Relaxed structures from a DFT study of the hcp Ru(0001) / 3.5 O atoms per nm² / fcc Rh(111) junction

They can include metastable forms and reference structures, such as a clean host or a free molecule. Learned potentials proposed many of the starting structures, and made any amorphous part.

The stack (O2Rh45Ru44), relaxed in r2SCAN under constraints:
91
Lattice="8.0879 0 0 -4.0439 7.0043 0 0 0 33" pbc="T T F"
Ru 0 1.557 6.5
Ru 2.696 1.557 6.5
Ru 5.392 1.557 6.5
Ru -1.348 3.891 6.5
Ru 1.348 3.891 6.5
Ru 4.044 3.891 6.5
Ru -2.696 6.226 6.5
Ru 0 6.226 6.5
Ru 2.696 6.226 6.5
Ru 0 0 8.635
Ru 2.696 0 8.635
Ru 5.392 0 8.635
Ru -1.348 2.335 8.635
Ru 1.348 2.335 8.635
Ru 4.044 2.335 8.635
Ru -2.696 4.67 8.635
Ru 0 4.67 8.635
Ru 2.696 4.67 8.635
Ru 1.346 3.89 10.747
Ru -2.694 6.228 10.745
Ru 2.697 1.549 10.77
Ru -0.001 1.554 10.768
Ru 5.394 1.558 10.752
Ru -1.351 3.892 10.769
Ru 4.048 3.892 10.771
Ru -0.006 6.23 10.77
Ru 2.698 6.229 10.771
Ru 0.005 0.01 12.932
Ru 2.695 0 12.933
Ru 5.377 0.016 12.928
Ru 1.343 2.254 12.9
Ru 4.05 2.314 12.927
Ru 6.731 2.33 12.944
Ru -2.685 4.669 12.931
Ru -0.072 4.705 12.901
Ru 2.728 4.688 12.888
O 1.285 3.855 13.965
Ru 4.144 3.836 14.996
Ru 2.698 6.339 14.997
Ru -0.015 1.545 15.079
Ru 2.721 1.495 15.099
Ru 5.374 1.546 15.071
Ru -1.366 3.884 15.079
Ru -2.69 6.23 15.072
Ru -0.042 6.279 15.098
O 2.498 4.553 15.685
Rh 1.318 2.327 17.234
Rh 6.727 2.329 17.224
Rh -0.022 4.65 17.234
Rh 4.019 2.324 17.25
Rh 5.379 4.663 17.254
Rh -1.376 6.99 17.268
Rh 1.324 6.989 17.252
Rh 4.03 6.999 17.253
Rh 2.652 4.646 17.569
Rh -0.035 1.539 19.498
Rh 2.659 1.546 19.493
Rh 5.358 1.538 19.493
Rh 1.264 3.843 19.537
Rh 4.058 3.84 19.543
Rh -1.381 3.87 19.498
Rh -2.734 6.204 19.49
Rh -0.029 6.2 19.492
Rh 2.659 6.265 19.542
Rh 1.312 2.31 21.71
Rh 4.002 2.308 21.711
Rh 6.701 2.314 21.703
Rh 2.657 4.649 21.707
Rh -0.042 4.655 21.71
Rh 5.355 4.655 21.71
Rh -1.387 6.984 21.702
Rh 1.302 6.985 21.711
Rh 4.011 6.983 21.71
Rh 1.309 0.754 23.871
Rh 4.005 0.754 23.871
Rh 6.701 0.754 23.871
Rh -0.039 3.089 23.871
Rh 2.657 3.089 23.871
Rh 5.353 3.089 23.871
Rh -1.387 5.424 23.871
Rh 1.309 5.424 23.871
Rh 4.005 5.424 23.871
Rh -0.039 1.532 26.062
Rh 2.657 1.532 26.062
Rh 5.353 1.532 26.062
Rh -1.387 3.867 26.062
Rh 1.309 3.867 26.062
Rh 4.005 3.867 26.062
Rh -2.735 6.202 26.062
Rh -0.039 6.202 26.062
Rh 2.657 6.202 26.062

The stack (O2Rh45Ru44), relaxed in r2SCAN under constraints:
91
Lattice="8.0879 0 0 -4.0439 7.0043 0 0 0 33" pbc="T T F"
Ru 0 1.557 6.5
Ru 2.696 1.557 6.5
Ru 5.392 1.557 6.5
Ru -1.348 3.891 6.5
Ru 1.348 3.891 6.5
Ru 4.044 3.891 6.5
Ru -2.696 6.226 6.5
Ru 0 6.226 6.5
Ru 2.696 6.226 6.5
Ru 0 0 8.635
Ru 2.696 0 8.635
Ru 5.392 0 8.635
Ru -1.348 2.335 8.635
Ru 1.348 2.335 8.635
Ru 4.044 2.335 8.635
Ru -2.696 4.67 8.635
Ru 0 4.67 8.635
Ru 2.696 4.67 8.635
Ru 2.691 1.548 10.77
Ru 0.002 1.556 10.756
Ru 5.392 1.556 10.755
Ru -1.347 3.893 10.757
Ru 1.347 3.891 10.771
Ru 4.043 3.885 10.754
Ru -2.697 6.225 10.759
Ru -0.009 6.226 10.77
Ru 2.689 6.227 10.754
Ru 2.713 4.679 12.835
Ru 1.334 2.334 12.932
Ru 4.029 2.322 12.909
Ru 6.71 2.318 12.902
Ru -0.006 4.659 12.933
Ru 5.387 4.667 12.914
Ru -1.361 6.997 12.911
Ru 1.33 6.998 12.909
Ru 4.039 7.001 12.914
O 0.563 3.438 14.512
Ru 4.084 3.826 14.963
Ru -2.703 6.223 15.047
Ru 2.66 6.293 14.963
Ru 0.013 1.519 15.066
Ru 2.729 1.485 15.067
Ru 5.36 1.537 15.05
Ru -1.374 3.921 15.066
Ru -0.045 6.29 15.067
O 2.357 4.474 15.528
Rh 1.314 2.3 17.243
Rh 4.009 2.313 17.22
Rh 6.722 2.325 17.215
Rh -0.049 4.66 17.245
Rh 5.357 4.651 17.213
Rh -1.392 6.98 17.241
Rh 1.311 6.984 17.221
Rh 4.01 6.986 17.213
Rh 2.62 4.627 17.443
Rh -0.059 1.523 19.47
Rh 2.642 1.528 19.467
Rh 5.342 1.528 19.462
Rh 1.263 3.841 19.491
Rh 4.018 3.842 19.484
Rh -1.406 3.858 19.47
Rh -2.755 6.192 19.454
Rh -0.052 6.194 19.468
Rh 2.64 6.229 19.484
Rh 1.289 2.299 21.672
Rh 3.982 2.297 21.671
Rh 6.679 2.301 21.668
Rh -0.062 4.64 21.672
Rh 2.636 4.636 21.67
Rh 5.332 4.64 21.669
Rh -1.409 6.971 21.668
Rh 1.282 6.972 21.67
Rh 3.986 6.97 21.669
Rh 1.287 0.741 23.834
Rh 3.983 0.741 23.834
Rh 6.679 0.741 23.834
Rh -0.061 3.076 23.834
Rh 2.635 3.076 23.834
Rh 5.331 3.076 23.834
Rh -1.409 5.411 23.834
Rh 1.287 5.411 23.834
Rh 3.983 5.411 23.834
Rh -0.061 1.52 26.024
Rh 2.635 1.52 26.024
Rh 5.331 1.52 26.024
Rh -1.409 3.854 26.024
Rh 1.287 3.854 26.024
Rh 3.983 3.854 26.024
Rh -2.757 6.189 26.024
Rh -0.061 6.189 26.024
Rh 2.635 6.189 26.024

The stack (O2Rh45Ru44), relaxed in r2SCAN under constraints:
91
Lattice="8.0879 0 0 -4.0439 7.0043 0 0 0 33" pbc="T T F"
Ru 0 1.557 6.5
Ru 2.696 1.557 6.5
Ru 5.392 1.557 6.5
Ru -1.348 3.891 6.5
Ru 1.348 3.891 6.5
Ru 4.044 3.891 6.5
Ru -2.696 6.226 6.5
Ru 0 6.226 6.5
Ru 2.696 6.226 6.5
Ru 0 0 8.635
Ru 2.696 0 8.635
Ru 5.392 0 8.635
Ru -1.348 2.335 8.635
Ru 1.348 2.335 8.635
Ru 4.044 2.335 8.635
Ru -2.696 4.67 8.635
Ru 0 4.67 8.635
Ru 2.696 4.67 8.635
Ru 1.348 3.892 10.749
Ru -2.696 6.223 10.746
Ru 0.001 1.558 10.767
Ru 2.695 1.558 10.767
Ru 5.392 1.558 10.758
Ru -1.347 3.893 10.773
Ru 4.043 3.893 10.773
Ru -0.003 6.224 10.773
Ru 2.699 6.224 10.773
Ru 0.009 0.007 12.905
Ru 2.687 0.007 12.905
Ru 5.392 0.007 12.908
Ru 1.348 2.28 12.911
Ru 4.053 2.325 12.927
Ru 6.731 2.325 12.927
Ru -0.041 4.684 12.934
Ru 2.737 4.684 12.934
Ru 5.392 4.665 12.913
O 1.348 3.85 14.064
Ru 5.392 1.552 15.034
Ru -2.696 6.216 15.045
Ru -0.121 6.299 15.018
Ru 2.817 6.299 15.018
Ru -0.021 1.511 15.058
Ru 2.717 1.511 15.058
Ru -1.429 3.851 15.055
Ru 4.125 3.851 15.055
O 1.348 5.304 15.996
Rh 1.348 2.3 17.196
Rh 4.045 2.279 17.211
Rh 6.739 2.279 17.211
Rh 5.392 4.633 17.243
Rh -4.014 6.98 17.249
Rh -1.378 6.98 17.249
Rh -0.09 4.547 17.261
Rh 2.786 4.547 17.261
Rh 1.348 6.999 17.252
Rh 5.392 1.482 19.445
Rh 1.348 3.833 19.445
Rh 0 1.508 19.456
Rh 2.696 1.508 19.456
Rh -1.346 3.829 19.455
Rh 4.042 3.829 19.455
Rh -2.696 6.169 19.47
Rh -0.001 6.171 19.467
Rh 2.697 6.171 19.467
Rh 1.348 2.273 21.656
Rh 4.045 2.273 21.656
Rh 6.739 2.273 21.656
Rh 0 4.608 21.653
Rh 2.696 4.608 21.653
Rh 5.392 4.61 21.659
Rh -1.347 6.946 21.659
Rh 1.348 6.946 21.658
Rh 4.043 6.946 21.659
Rh 1.348 0.714 23.821
Rh 4.044 0.714 23.821
Rh 6.74 0.714 23.821
Rh 0 3.049 23.821
Rh 2.696 3.049 23.821
Rh 5.392 3.049 23.821
Rh -1.348 5.383 23.821
Rh 1.348 5.383 23.821
Rh 4.044 5.383 23.821
Rh 0 1.492 26.012
Rh 2.696 1.492 26.012
Rh 5.392 1.492 26.012
Rh -1.348 3.827 26.012
Rh 1.348 3.827 26.012
Rh 4.044 3.827 26.012
Rh -2.696 6.162 26.012
Rh 0 6.162 26.012
Rh 2.696 6.162 26.012

The stack (O2Rh45Ru45), relaxed in r2SCAN under constraints:
92
Lattice="8.0879 0 0 -4.0439 7.0043 0 0 0 33" pbc="T T F"
Ru 0 1.557 6.5
Ru 2.696 1.557 6.5
Ru 5.392 1.557 6.5
Ru -1.348 3.891 6.5
Ru 1.348 3.891 6.5
Ru 4.044 3.891 6.5
Ru -2.696 6.226 6.5
Ru 0 6.226 6.5
Ru 2.696 6.226 6.5
Ru 0 0 8.635
Ru 2.696 0 8.635
Ru 5.392 0 8.635
Ru -1.348 2.335 8.635
Ru 1.348 2.335 8.635
Ru 4.044 2.335 8.635
Ru -2.696 4.67 8.635
Ru 0 4.67 8.635
Ru 2.696 4.67 8.635
Ru 2.695 6.227 10.746
Ru 0.005 1.55 10.759
Ru 2.701 1.554 10.768
Ru 5.387 1.553 10.771
Ru -1.355 3.896 10.773
Ru 1.356 3.892 10.758
Ru 4.039 3.888 10.752
Ru -2.695 6.232 10.751
Ru 0 6.233 10.77
Ru 2.694 0.003 12.921
Ru -1.341 2.322 12.877
Ru 1.367 2.324 12.906
Ru 4.04 2.335 12.92
Ru 0.014 4.67 12.876
Ru 2.706 4.674 12.913
Ru 5.349 4.695 12.893
Ru 1.356 7 12.93
Ru 4.045 6.994 12.914
Ru -1.464 3.958 14.9
Ru 0.172 1.461 14.997
Ru 5.318 1.494 15.013
Ru 1.517 3.791 14.997
Ru 0.017 6.322 15.013
Ru 4.045 3.921 15.114
Ru -2.72 6.211 15.114
Ru 2.713 6.216 15.106
Ru 2.723 1.542 15.16
O -1.267 2.325 15.916
O 0.048 4.605 15.915
Rh 1.414 2.297 17.399
Rh 4.071 2.314 17.368
Rh -2.668 4.654 17.358
Rh 2.745 4.658 17.37
Rh -4.01 6.968 17.37
Rh -1.318 6.994 17.368
Rh 1.372 6.991 17.366
Rh -1.305 2.304 17.817
Rh 0.051 4.648 17.816
Rh 4.069 0.769 19.64
Rh 1.371 0.765 19.661
Rh 2.722 3.106 19.661
Rh 5.379 3.126 19.738
Rh 4.072 5.435 19.681
Rh -1.361 5.46 19.738
Rh 6.767 0.718 19.761
Rh 0.055 3.083 19.82
Rh 1.415 5.46 19.76
Rh 0.027 1.532 21.941
Rh 2.723 1.545 21.892
Rh 5.407 1.546 21.916
Rh -1.329 3.886 21.944
Rh 1.387 3.886 21.941
Rh 4.059 3.882 21.916
Rh -2.677 6.225 21.915
Rh 0.021 6.226 21.917
Rh 2.73 6.211 21.944
Rh -1.322 2.321 24.09
Rh 1.374 2.321 24.09
Rh 4.07 2.321 24.09
Rh -2.67 4.656 24.09
Rh 0.026 4.656 24.09
Rh 2.722 4.656 24.09
Rh -4.018 6.991 24.09
Rh -1.322 6.991 24.09
Rh 1.374 6.991 24.09
Rh 1.374 0.765 26.28
Rh 4.07 0.765 26.28
Rh 6.766 0.765 26.28
Rh 0.026 3.1 26.28
Rh 2.722 3.1 26.28
Rh 5.418 3.1 26.28
Rh -1.322 5.434 26.28
Rh 1.374 5.434 26.28
Rh 4.07 5.434 26.28

The stack (O2Rh43Ru45), relaxed in r2SCAN under constraints:
90
Lattice="8.0879 0 0 -4.0439 7.0043 0 0 0 33" pbc="T T F"
Ru 0 1.557 6.5
Ru 2.696 1.557 6.5
Ru 5.392 1.557 6.5
Ru -1.348 3.891 6.5
Ru 1.348 3.891 6.5
Ru 4.044 3.891 6.5
Ru -2.696 6.226 6.5
Ru 0 6.226 6.5
Ru 2.696 6.226 6.5
Ru 0 0 8.635
Ru 2.696 0 8.635
Ru 5.392 0 8.635
Ru -1.348 2.335 8.635
Ru 1.348 2.335 8.635
Ru 4.044 2.335 8.635
Ru -2.696 4.67 8.635
Ru 0 4.67 8.635
Ru 2.696 4.67 8.635
Ru 2.696 6.226 10.745
Ru 0.002 1.554 10.762
Ru 2.694 1.556 10.763
Ru 5.389 1.554 10.753
Ru -1.344 3.894 10.756
Ru 1.351 3.891 10.753
Ru 4.041 3.891 10.753
Ru -2.697 6.229 10.762
Ru 0.001 6.229 10.753
Ru 0.003 0.002 12.936
Ru 5.394 0.003 12.909
Ru -1.348 2.338 12.887
Ru 1.344 2.334 12.914
Ru 4.044 2.335 12.921
Ru -2.693 4.668 12.886
Ru 0.006 4.674 12.918
Ru 2.699 4.671 12.909
Ru -1.351 7.002 12.914
Ru 5.343 1.529 15.034
Ru 2.689 1.553 15.037
Ru -1.299 3.92 15.02
Ru 1.361 3.902 15.04
Ru 3.995 3.863 15.035
Ru 0.015 6.232 15.04
Ru 2.688 6.222 15.048
Ru 0.021 1.534 15.055
Ru -2.704 6.255 15.055
O 6.705 2.346 16.195
O 5.383 4.634 16.196
Rh 2.703 0.001 17.187
Rh 5.4 0.002 17.189
Rh 1.352 2.343 17.186
Rh 3.999 2.311 17.194
Rh 0.045 4.696 17.191
Rh 2.699 4.679 17.189
Rh 4.039 7.002 17.19
Rh -0.017 1.575 19.323
Rh 5.419 1.593 19.316
Rh -1.356 3.889 19.313
Rh 4.086 3.898 19.316
Rh -2.69 6.205 19.326
Rh 2.705 6.233 19.348
Rh 2.687 1.553 19.377
Rh 1.346 3.877 19.359
Rh -0.015 6.234 19.358
Rh 0.002 0.006 21.541
Rh 5.395 0.006 21.54
Rh -1.349 2.339 21.514
Rh 4.044 2.34 21.539
Rh -2.696 4.674 21.513
Rh -0.002 4.673 21.542
Rh 2.699 4.676 21.54
Rh 2.694 0.002 21.551
Rh 1.345 2.339 21.551
Rh 1.347 0.779 23.7
Rh 4.043 0.779 23.7
Rh 6.739 0.779 23.7
Rh -0.001 3.114 23.7
Rh 2.695 3.114 23.7
Rh 5.391 3.114 23.7
Rh -1.348 5.449 23.7
Rh 1.347 5.449 23.7
Rh 4.043 5.449 23.7
Rh -0.001 1.558 25.89
Rh 2.695 1.558 25.89
Rh 5.391 1.558 25.89
Rh -1.348 3.892 25.89
Rh 1.347 3.892 25.89
Rh 4.043 3.892 25.89
Rh -2.696 6.227 25.89
Rh -0.001 6.227 25.89
Rh 2.695 6.227 25.89

One of the parted halves (O2Rh35), relaxed in r2SCAN with the first 18 atoms held:
37
Lattice="8.0879 0 0 -4.0439 7.0043 0 0 0 33" pbc="T T F"
Rh 0.001 0.002 23.804
Rh 2.697 0.002 23.804
Rh 5.393 0.002 23.804
Rh -1.347 2.336 23.804
Rh 1.349 2.336 23.804
Rh 4.045 2.336 23.804
Rh -2.695 4.671 23.804
Rh 0.001 4.671 23.804
Rh 2.697 4.671 23.804
Rh 0.001 1.558 25.994
Rh 2.697 1.558 25.994
Rh 5.393 1.558 25.994
Rh -1.347 3.893 25.994
Rh 1.349 3.893 25.994
Rh 4.045 3.893 25.994
Rh -2.695 6.228 25.994
Rh 0.001 6.228 25.994
Rh 2.697 6.228 25.994
O 2.744 0.029 18.24
O -0.072 3.074 18.336
Rh 1.381 3.908 19.431
Rh -2.706 6.22 19.419
Rh -0.049 1.501 19.47
Rh 2.763 1.565 19.469
Rh -1.424 3.873 19.469
Rh 4.03 3.928 19.524
Rh 2.721 6.198 19.525
Rh 0.037 6.276 19.47
Rh 6.715 0.802 21.625
Rh 2.686 3.102 21.638
Rh 5.4 3.082 21.626
Rh 1.338 5.443 21.638
Rh 1.348 0.781 21.665
Rh 4.069 0.791 21.668
Rh -0.008 3.107 21.695
Rh -1.344 5.443 21.665
Rh 4.058 5.456 21.662

One of the parted halves (ORh9Ru45), relaxed in r2SCAN with the first 18 atoms held:
55
Lattice="8.0879 0 0 -4.0439 7.0043 0 0 0 33" pbc="T T F"
Ru 0 1.557 6.5
Ru 2.696 1.557 6.5
Ru 5.392 1.557 6.5
Ru -1.348 3.891 6.5
Ru 1.348 3.891 6.5
Ru 4.044 3.891 6.5
Ru -2.696 6.226 6.5
Ru 0 6.226 6.5
Ru 2.696 6.226 6.5
Ru 0 0 8.635
Ru 2.696 0 8.635
Ru 5.392 0 8.635
Ru -1.348 2.335 8.635
Ru 1.348 2.335 8.635
Ru 4.044 2.335 8.635
Ru -2.696 4.67 8.635
Ru 0 4.67 8.635
Ru 2.696 4.67 8.635
Ru -0.001 1.555 10.772
Ru 2.696 1.558 10.767
Ru 5.393 1.555 10.771
Ru -1.348 3.892 10.75
Ru 1.349 3.896 10.771
Ru 4.043 3.896 10.771
Ru -2.699 6.227 10.771
Ru 0.003 6.227 10.771
Ru 2.696 6.228 10.777
Ru 0.004 0.002 12.932
Ru 2.696 0.004 12.907
Ru 5.388 0.002 12.932
Ru -1.347 2.333 12.912
Ru 1.35 2.334 12.906
Ru 4.043 2.335 12.905
Ru -2.696 4.67 12.912
Ru 0.001 4.67 12.912
Ru 2.696 4.666 12.932
Ru -0.015 1.56 15.034
Ru 2.697 1.561 15.019
Ru 5.409 1.559 15.034
Ru -1.347 3.894 14.963
Ru 1.339 3.908 15.034
Ru 4.055 3.907 15.034
Ru -2.702 6.213 15.033
Ru 0.008 6.213 15.033
Ru 2.697 6.228 15.007
Rh 2.697 0.034 17.136
Rh 1.374 2.318 17.134
Rh 4.021 2.319 17.133
Rh 0.002 0 17.151
Rh 5.393 -0.001 17.151
Rh 6.742 2.286 17.213
Rh 0.046 4.695 17.216
Rh 2.698 4.67 17.151
Rh 5.35 4.695 17.214
O -1.345 3.898 18.385

One of the parted halves (ORh35), relaxed in r2SCAN with the first 18 atoms held:
36
Lattice="8.0879 0 0 -4.0439 7.0043 0 0 0 33" pbc="T T F"
Rh 0.001 0.002 23.804
Rh 2.697 0.002 23.804
Rh 5.393 0.002 23.804
Rh -1.347 2.336 23.804
Rh 1.349 2.336 23.804
Rh 4.045 2.336 23.804
Rh -2.695 4.671 23.804
Rh 0.001 4.671 23.804
Rh 2.697 4.671 23.804
Rh 0.001 1.558 25.994
Rh 2.697 1.558 25.994
Rh 5.393 1.558 25.994
Rh -1.347 3.893 25.994
Rh 1.349 3.893 25.994
Rh 4.045 3.893 25.994
Rh -2.695 6.228 25.994
Rh 0.001 6.228 25.994
Rh 2.697 6.228 25.994
O 2.74 0.029 18.258
Rh 2.693 1.602 19.445
Rh -2.708 6.218 19.421
Rh 0.028 6.193 19.445
Rh -0.049 1.579 19.532
Rh -1.353 3.83 19.531
Rh 1.344 3.887 19.506
Rh 4.052 3.917 19.527
Rh 2.725 6.217 19.529
Rh 4.07 0.79 21.648
Rh 6.714 0.795 21.635
Rh 5.394 3.083 21.637
Rh 4.059 5.456 21.647
Rh 1.354 0.774 21.675
Rh -0.003 3.111 21.664
Rh 2.707 3.101 21.653
Rh -1.347 5.454 21.674
Rh 1.348 5.461 21.652

One of the parted halves (Rh8Ru45), relaxed in r2SCAN with the first 18 atoms held:
53
Lattice="8.0879 0 0 -4.0439 7.0043 0 0 0 33" pbc="T T F"
Ru 0 1.557 6.5
Ru 2.696 1.557 6.5
Ru 5.392 1.557 6.5
Ru -1.348 3.891 6.5
Ru 1.348 3.891 6.5
Ru 4.044 3.891 6.5
Ru -2.696 6.226 6.5
Ru 0 6.226 6.5
Ru 2.696 6.226 6.5
Ru 0 0 8.635
Ru 2.696 0 8.635
Ru 5.392 0 8.635
Ru -1.348 2.335 8.635
Ru 1.348 2.335 8.635
Ru 4.044 2.335 8.635
Ru -2.696 4.67 8.635
Ru 0 4.67 8.635
Ru 2.696 4.67 8.635
Ru 0.001 1.558 10.765
Ru 2.696 1.559 10.77
Ru 5.39 1.558 10.765
Ru -1.348 3.894 10.765
Ru 1.347 3.893 10.778
Ru 4.044 3.893 10.778
Ru -2.696 6.228 10.77
Ru -0.001 6.228 10.77
Ru 2.696 6.227 10.777
Ru -0.001 0.006 12.915
Ru 2.695 0.001 12.932
Ru 5.391 0.007 12.915
Ru -1.349 2.335 12.916
Ru 1.342 2.332 12.917
Ru 4.049 2.332 12.917
Ru -2.691 4.667 12.917
Ru -0.006 4.667 12.917
Ru 2.695 4.669 12.917
Ru -0.038 1.578 15.02
Ru 2.695 1.555 15.025
Ru 5.428 1.578 15.021
Ru -1.349 3.85 15.023
Ru 1.346 3.892 15.013
Ru 4.044 3.892 15.014
Ru -2.694 6.23 15.024
Ru -0.003 6.23 15.025
Ru 2.695 6.229 15.011
Rh 0.009 0.002 17.11
Rh 5.381 0.001 17.11
Rh 1.343 2.323 17.108
Rh 4.047 2.323 17.108
Rh -2.694 4.677 17.11
Rh -0.004 4.677 17.11
Rh 2.695 4.67 17.147
Rh -1.349 6.999 17.137

One of the parted halves (O2Rh36), relaxed in r2SCAN with the first 18 atoms held:
38
Lattice="8.0879 0 0 -4.0439 7.0043 0 0 0 33" pbc="T T F"
Rh 0.001 0.002 23.804
Rh 2.697 0.002 23.804
Rh 5.393 0.002 23.804
Rh -1.347 2.336 23.804
Rh 1.349 2.336 23.804
Rh 4.045 2.336 23.804
Rh -2.695 4.671 23.804
Rh 0.001 4.671 23.804
Rh 2.697 4.671 23.804
Rh 0.001 1.558 25.994
Rh 2.697 1.558 25.994
Rh 5.393 1.558 25.994
Rh -1.347 3.893 25.994
Rh 1.349 3.893 25.994
Rh 4.045 3.893 25.994
Rh -2.695 6.228 25.994
Rh 0.001 6.228 25.994
Rh 2.697 6.228 25.994
O -2.685 4.677 18.203
O 6.74 0.781 18.252
Rh 5.356 1.544 19.426
Rh 0.035 1.573 19.423
Rh -1.328 3.921 19.431
Rh 4.03 3.884 19.414
Rh -2.66 6.228 19.432
Rh 2.669 6.2 19.423
Rh 2.709 1.546 19.493
Rh 1.345 3.905 19.493
Rh 0.016 6.231 19.523
Rh 1.337 0.772 21.624
Rh -0.007 3.102 21.624
Rh 2.702 3.114 21.644
Rh 4.05 0.782 21.653
Rh 6.743 0.777 21.693
Rh 5.396 3.105 21.661
Rh -1.348 5.445 21.689
Rh 1.356 5.448 21.653
Rh 4.042 5.452 21.662

One of the parted halves (Rh9Ru45), relaxed in r2SCAN with the first 18 atoms held:
54
Lattice="8.0879 0 0 -4.0439 7.0043 0 0 0 33" pbc="T T F"
Ru 0 1.557 6.5
Ru 2.696 1.557 6.5
Ru 5.392 1.557 6.5
Ru -1.348 3.891 6.5
Ru 1.348 3.891 6.5
Ru 4.044 3.891 6.5
Ru -2.696 6.226 6.5
Ru 0 6.226 6.5
Ru 2.696 6.226 6.5
Ru 0 0 8.635
Ru 2.696 0 8.635
Ru 5.392 0 8.635
Ru -1.348 2.335 8.635
Ru 1.348 2.335 8.635
Ru 4.044 2.335 8.635
Ru -2.696 4.67 8.635
Ru 0 4.67 8.635
Ru 2.696 4.67 8.635
Ru 0 1.557 10.771
Ru 2.697 1.559 10.771
Ru 5.392 1.558 10.771
Ru -1.348 3.893 10.771
Ru 1.348 3.893 10.772
Ru 4.044 3.893 10.771
Ru -2.696 6.228 10.771
Ru 0 6.228 10.771
Ru 2.696 6.228 10.772
Ru 0.001 0 12.918
Ru 2.697 0 12.918
Ru 5.392 0 12.919
Ru -1.346 2.334 12.918
Ru 1.349 2.334 12.918
Ru 4.045 2.335 12.918
Ru -2.695 4.67 12.917
Ru 0.001 4.669 12.917
Ru 2.696 4.669 12.918
Ru 0.002 1.558 15.022
Ru 2.697 1.559 15.02
Ru 5.393 1.559 15.022
Ru -1.346 3.894 15.02
Ru 1.349 3.893 15.022
Ru 4.046 3.893 15.02
Ru -2.695 6.228 15.022
Ru 0 6.228 15.022
Ru 2.698 6.228 15.021
Rh 1.349 2.333 17.146
Rh 4.046 2.333 17.144
Rh 6.74 2.332 17.146
Rh 0.002 4.668 17.147
Rh 2.697 4.666 17.145
Rh 5.392 4.668 17.145
Rh -4.043 7.001 17.147
Rh -1.347 7.002 17.146
Rh 1.348 7.003 17.147

One of the parted halves (O2Rh35), relaxed in r2SCAN with the first 18 atoms held:
37
Lattice="8.0879 0 0 -4.0439 7.0043 0 0 0 33" pbc="T T F"
Rh 0.001 0.002 23.804
Rh 2.697 0.002 23.804
Rh 5.393 0.002 23.804
Rh -1.347 2.336 23.804
Rh 1.349 2.336 23.804
Rh 4.045 2.336 23.804
Rh -2.695 4.671 23.804
Rh 0.001 4.671 23.804
Rh 2.697 4.671 23.804
Rh 0.001 1.558 25.994
Rh 2.697 1.558 25.994
Rh 5.393 1.558 25.994
Rh -1.347 3.893 25.994
Rh 1.349 3.893 25.994
Rh 4.045 3.893 25.994
Rh -2.695 6.228 25.994
Rh 0.001 6.228 25.994
Rh 2.697 6.228 25.994
O 8.046 0.029 18.24
O 2.771 3.075 18.336
Rh 1.319 3.907 19.431
Rh -2.682 6.22 19.417
Rh 2.75 1.501 19.47
Rh -0.063 1.565 19.469
Rh -1.33 3.929 19.524
Rh 4.123 3.874 19.47
Rh -0.021 6.197 19.524
Rh 2.664 6.277 19.471
Rh 4.073 0.802 21.625
Rh 0.014 3.102 21.638
Rh 5.388 3.082 21.626
Rh 1.362 5.443 21.637
Rh 1.352 0.781 21.665
Rh 6.719 0.791 21.668
Rh 2.708 3.107 21.696
Rh 4.044 5.443 21.665
Rh -1.358 5.456 21.662

One of the parted halves (ORh9Ru45), relaxed in r2SCAN with the first 18 atoms held:
55
Lattice="8.0879 0 0 -4.0439 7.0043 0 0 0 33" pbc="T T F"
Ru 0 1.557 6.5
Ru 2.696 1.557 6.5
Ru 5.392 1.557 6.5
Ru -1.348 3.891 6.5
Ru 1.348 3.891 6.5
Ru 4.044 3.891 6.5
Ru -2.696 6.226 6.5
Ru 0 6.226 6.5
Ru 2.696 6.226 6.5
Ru 0 0 8.635
Ru 2.696 0 8.635
Ru 5.392 0 8.635
Ru -1.348 2.335 8.635
Ru 1.348 2.335 8.635
Ru 4.044 2.335 8.635
Ru -2.696 4.67 8.635
Ru 0 4.67 8.635
Ru 2.696 4.67 8.635
Ru -0.002 1.561 10.771
Ru 2.696 1.557 10.75
Ru 5.393 1.561 10.771
Ru -1.348 3.893 10.776
Ru 1.345 3.892 10.771
Ru 4.047 3.893 10.771
Ru -2.695 6.225 10.772
Ru -0.002 6.225 10.771
Ru 2.696 6.227 10.767
Ru 5.394 0 12.906
Ru 8.085 0 12.905
Ru 1.347 2.335 12.912
Ru 4.044 2.335 12.912
Ru 6.74 2.331 12.932
Ru 0.004 4.671 12.932
Ru 2.696 4.673 12.907
Ru 5.388 4.671 12.932
Ru -1.348 7.002 12.912
Ru 0.01 1.573 15.034
Ru 2.695 1.559 14.963
Ru 5.381 1.573 15.034
Ru -1.348 3.893 15.006
Ru 1.341 3.878 15.034
Ru 4.051 3.878 15.033
Ru -2.68 6.229 15.034
Ru -0.017 6.229 15.034
Ru 2.695 6.23 15.019
Rh 2.696 4.703 17.135
Rh 1.372 6.988 17.133
Rh 4.02 6.987 17.133
Rh -1.348 2.335 17.15
Rh 1.303 2.361 17.215
Rh 4.088 2.361 17.214
Rh -2.696 4.669 17.15
Rh 0 4.669 17.15
Rh -1.348 6.954 17.214
O 2.696 1.563 18.382

One of the parted halves (ORh35), relaxed in r2SCAN with the first 18 atoms held:
36
Lattice="8.0879 0 0 -4.0439 7.0043 0 0 0 33" pbc="T T F"
Rh 0.001 0.002 23.804
Rh 2.697 0.002 23.804
Rh 5.393 0.002 23.804
Rh -1.347 2.336 23.804
Rh 1.349 2.336 23.804
Rh 4.045 2.336 23.804
Rh -2.695 4.671 23.804
Rh 0.001 4.671 23.804
Rh 2.697 4.671 23.804
Rh 0.001 1.558 25.994
Rh 2.697 1.558 25.994
Rh 5.393 1.558 25.994
Rh -1.347 3.893 25.994
Rh 1.349 3.893 25.994
Rh 4.045 3.893 25.994
Rh -2.695 6.228 25.994
Rh 0.001 6.228 25.994
Rh 2.697 6.228 25.994
O 1.349 5.519 18.334
Rh 1.347 3.845 19.422
Rh 0.033 1.565 19.52
Rh 2.664 1.565 19.521
Rh -1.384 3.863 19.541
Rh 4.08 3.862 19.542
Rh -2.696 6.22 19.496
Rh -0.067 6.254 19.456
Rh 2.762 6.254 19.457
Rh 4.077 0.785 21.621
Rh 6.709 0.785 21.622
Rh 1.349 0.767 21.683
Rh -0.002 3.114 21.654
Rh 2.698 3.114 21.653
Rh 5.392 3.083 21.655
Rh -1.341 5.452 21.651
Rh 1.349 5.458 21.693
Rh 4.038 5.452 21.651
